Relaxed surfaces of Cr3Re2C4 (R3m)

Miller indices refer to the conventional cell with roughly a = 2.7 Å, c = 38.4 Å. A slab's termination, or an adsorbate's site, needn't be the most stable one. Unless it was free, the lattice is the bulk crystal's, which may come from another functional.

A (10-11) slab (20 C, 15 Cr and 10 Re atoms), relaxed in PBEsol with the first 15 atoms held:
45
Lattice="2.7402 0 0 -1.3701 12.832 0 0 0 25.3467" pbc="T T F"
C 0 1.497 10.662
C 1.37 11.745 10.822
C 1.37 9.17 10.981
Re 0 5.551 11.997
Cr 0 2.862 12.163
Cr 0 0.294 12.322
Cr 1.37 10.556 12.48
Re 1.37 7.864 12.647
C 1.37 4.238 12.871
C 1.37 1.643 13.031
C 0 11.891 13.191
C 0 9.316 13.35
Re 1.37 5.698 14.366
Cr 1.37 3.008 14.532
Cr 1.37 0.44 14.69
Re 0.001 5.248 7.216
Cr 0 2.566 7.597
Cr 0 -0.001 7.788
Re 1.369 7.44 7.926
C 1.371 3.927 8.048
Cr 1.37 10.256 7.966
C 1.37 1.33 8.32
C 0 8.926 8.382
C 0 11.596 8.505
Re 1.371 5.404 9.564
Cr 1.37 2.734 9.812
Cr 1.37 0.152 9.998
Cr 0 10.413 10.136
Re 0 7.699 10.27
C 0 4.105 10.488
Cr 0 10.684 14.843
Re 0 7.976 15.004
C 0 4.401 15.24
C 0 1.789 15.343
C 1.37 12.012 15.497
C 1.37 9.413 15.717
Re 0 5.805 16.822
Cr 0 3.142 16.883
Cr 0 0.584 16.979
Cr 1.37 10.864 17.206
C 1.37 1.92 17.429
Re 1.37 8.227 17.38
C 1.37 4.554 17.496
C 0 12.137 17.583
C -0.001 9.523 17.973

A (0001) slab (4 C, 3 Cr and 2 Re atoms), relaxed in PBEsol:
9
Lattice="2.7402 0 0 -1.3701 2.3731 0 0 0 25.0592" pbc="T T F"
Re 0 0 7.312
C 0 1.582 8.641
Cr 0 0 9.963
C 0 1.582 11.246
Cr 0 0 12.537
C 0 1.582 13.827
Cr 0 0 15.111
C 0 1.582 16.432
Re 0 0 17.762

A (10-14) slab (20 C, 15 Cr and 10 Re atoms), relaxed in PBEsol with the first 16 atoms held:
45
Lattice="2.7402 0 0 0 13.1926 0 0 0 25.877" pbc="T T F"
C 1.37 2.841 11.082
Cr 0 12.055 11.25
C 1.37 0.317 11.706
Cr 0 9.556 11.868
Re 1.37 4.546 12.291
C 1.37 10.997 12.327
Re 0 6.938 12.514
Cr 1.37 1.93 12.937
C 1.37 8.492 12.945
C 0 3.41 13.386
Cr 1.37 12.625 13.554
C 0 0.887 14.009
Cr 1.37 10.125 14.171
Re 0 5.115 14.594
C 0 11.566 14.63
Re 1.37 7.507 14.818
Cr 0 8.566 7.485
Re 1.37 3.436 7.639
C 1.37 9.891 7.884
Re 0 5.724 7.951
C 1.37 7.296 8.187
Cr 1.37 0.835 8.483
C 0 2.258 8.674
Cr 1.37 11.485 9.036
C 0 12.909 9.368
Cr 1.37 8.976 9.61
Re 0 3.962 9.921
C 0 10.431 10.081
Re 1.37 6.342 10.201
Cr 0 1.373 10.632
C 0 7.878 10.635
Cr 0 2.512 15.218
C 0 9.047 15.26
C 1.37 3.997 15.683
Cr 0 13.176 15.783
C 1.37 1.449 16.216
Cr 0 10.721 16.491
C 1.37 12.154 16.865
Re 1.37 5.645 16.992
Re 0 8.137 17.094
C 1.37 9.55 17.4
Cr 1.37 3.032 17.512
Cr 1.37 0.558 17.946
C 0 4.48 17.853
C 0 1.776 18.275

A (01-12) slab (20 C, 15 Cr and 10 Re atoms), relaxed in PBEsol with the first 16 atoms held:
45
Lattice="2.7402 0 0 0 12.9049 0 0 0 25.8503" pbc="T T F"
Re 1.37 4.356 10.907
C 0 10.66 10.889
C 0 0.324 11.206
C 0 2.904 11.525
Re 0 6.511 11.97
Cr 0 9.187 12.301
Cr 0 11.742 12.617
Cr 0 1.391 12.932
C 1.37 7.809 12.928
C 1.37 10.369 13.244
Re 0 4.066 13.262
C 1.37 0.034 13.561
C 1.37 2.614 13.88
Re 1.37 6.22 14.325
Cr 1.37 8.897 14.656
Cr 1.37 11.451 14.972
Re 0 6.939 7.301
Cr 0 9.711 7.808
C 1.37 8.295 7.971
Cr 0 12.264 8.102
Cr 0 1.949 8.402
Re 0 4.661 8.499
C 1.37 10.925 8.585
C 1.37 0.592 8.862
C 1.37 3.215 9.093
Re 1.37 6.758 9.606
Cr 1.37 9.46 9.972
Cr 1.37 12.026 10.305
C 0 8.067 10.545
Cr 1.37 1.687 10.593
Cr 1.37 1.123 15.277
C 0 7.49 15.279
C 0 10.075 15.538
Re 1.37 3.803 15.639
C 0 12.669 15.853
C 0 2.359 16.247
Re 0 5.953 16.782
Cr 0 8.612 16.993
Cr 0 11.162 17.243
C 1.37 7.191 17.503
Cr 0 0.77 17.627
C 1.37 9.812 17.606
C 1.37 12.402 17.938
Re 0 3.362 18.008
C 1.37 2.066 18.508

A (10-17) slab (20 C, 15 Cr and 10 Re atoms), relaxed in PBEsol with the first 18 atoms held:
45
Lattice="2.7402 0 0 -1.3701 13.9533 0 0 0 24.6748" pbc="T T F"
Cr 0 6.883 10.546
Cr 1.37 12.549 10.682
C 1.37 8.379 10.761
C 1.37 0.13 10.88
Re 0 4.407 11.616
Cr 1.37 10.187 11.703
Re 1.37 2.011 11.79
C 1.37 6.011 11.785
C 0 11.697 11.912
Cr 1.37 7.825 12.724
C 0 9.321 12.939
Cr 0 13.491 12.86
C 0 1.072 13.058
Re 1.37 5.349 13.795
Cr 0 11.129 13.881
Re 0 2.953 13.969
C 0 6.953 13.963
C 1.37 12.639 14.09
Re 0 2.51 7.343
Re 1.37 0.166 7.377
C 1.37 4.09 7.446
Cr 1.37 8.509 7.545
C 0 9.862 7.706
Cr 1.37 5.927 8.407
Cr 0 11.629 8.547
C 0 7.407 8.556
C 1.37 13.096 8.554
Re 0 1.039 9.546
Re 1.37 3.43 9.453
C 0 5.066 9.611
Cr 0 9.264 9.575
C 1.37 10.783 9.781
Cr 0 8.746 14.861
Cr 0 0.449 14.996
C 1.37 10.229 15.045
C 1.37 2.012 15.205
Re 0 6.319 15.92
Cr 1.37 12.057 16.03
Re 1.37 3.873 16.234
C 1.37 7.859 16.204
C 0 13.573 16.228
Cr 1.37 9.679 16.899
Cr 1.37 1.39 17.044
C 0 10.935 16.997
C 0 2.724 17.253
